ZnY3C (Pm-3m)

ZnY3C was derived from MgY3C (Pm-3m; itself a constructed crystal) by replacing Mg by Zn.

Structure relaxed by r2SCAN in our DFT code. Relaxed separately: PBEsol (our DFT code).

Computing times, on virtual CPUs of a shared AMD EPYC server
Method | k-points | One run
r2SCAN (our DFT code) | 7×7×7 | 16 s on 1 CPU
PBEsol (our DFT code) | 7×7×7 | 9.5 s on 1 CPU
r2SCAN+SOC (VASP) | 7×7×7 | not given
r2SCAN-L (VASP) | 7×7×7 | not given
HSE06 (our DFT code) | 6×6×6 | 36 s on 2 CPUs
HISS (our DFT code) | 6×6×6 | 40 s on 2 CPUs
One run is the wall time to compute the 5-atom cell from scratch, at fixed geometry with those k-points, plus any analysis of its bands, orbitals and charges, which differs between methods.

A machine-learned potential finds that this structure, once disturbed, distorts and gains at least 48 meV per atom. The formation energy's elemental references include diamond-cubic C. The plasma energy is the unscreened one, from the bands' slopes on the Fermi surface, which was sampled on a fine grid of its own, and not on the k-mesh. It is not the plasmon's energy, which is shifted by transitions between bands. Among metals that have been measured, Drude fits to optical data mostly come within 10% of such values for simple and noble metals. They are up to about 40% lower for transition metals and their compounds, and lower still for strongly correlated ones. The product ρλ of resistivity and mean free path follows from the Fermi surface alone, which was sampled on a fine grid of its own, and not on the k-mesh. It assumes one mean free path λ for all electrons, and gives neither ρ nor λ by itself. The smaller it is, the less resistivity a thin film's or wire's surfaces add. As a guide to real films it is rough: among metals that have been measured, fits to resistivity against thickness match it for some, and are larger for most, at times tenfold.

The crystal is cubic (Pm-3m). Its primitive cell in POSCAR format:
ZnY3C
1.0
4.8814 0 0
0 4.8814 0
0 0 4.8814
C Zn Y
1 1 3
Direct
0.5 0.5 0.5
0 0 0
0 0.5 0.5
0.5 0 0.5
0.5 0.5 0

Formation energy (eV/atom): r2SCAN gives −0.377, PBEsol gives −0.267
Volume per atom (Å³): r2SCAN gives 23.26, PBEsol gives 22.43
Drude plasma energy (mean over directions), in eV: r2SCAN gives 2.32, PBEsol gives 2.51
Resistivity times mean free path, ρλ (mean over directions), in 10⁻¹⁶ Ω m²: r2SCAN gives 14.9, PBEsol gives 12.9

It has no band gap in r2SCAN, and the states at the Fermi level are mainly Y d. It has none in HSE06 or HISS either.

At 0 K, PBEsol finds no imaginary vibration at the zone centre, though the machine-learned potential MACE-MPA-0 finds it unstable, with imaginary vibration in a supercell of 40 atoms (down to 71i cm⁻¹).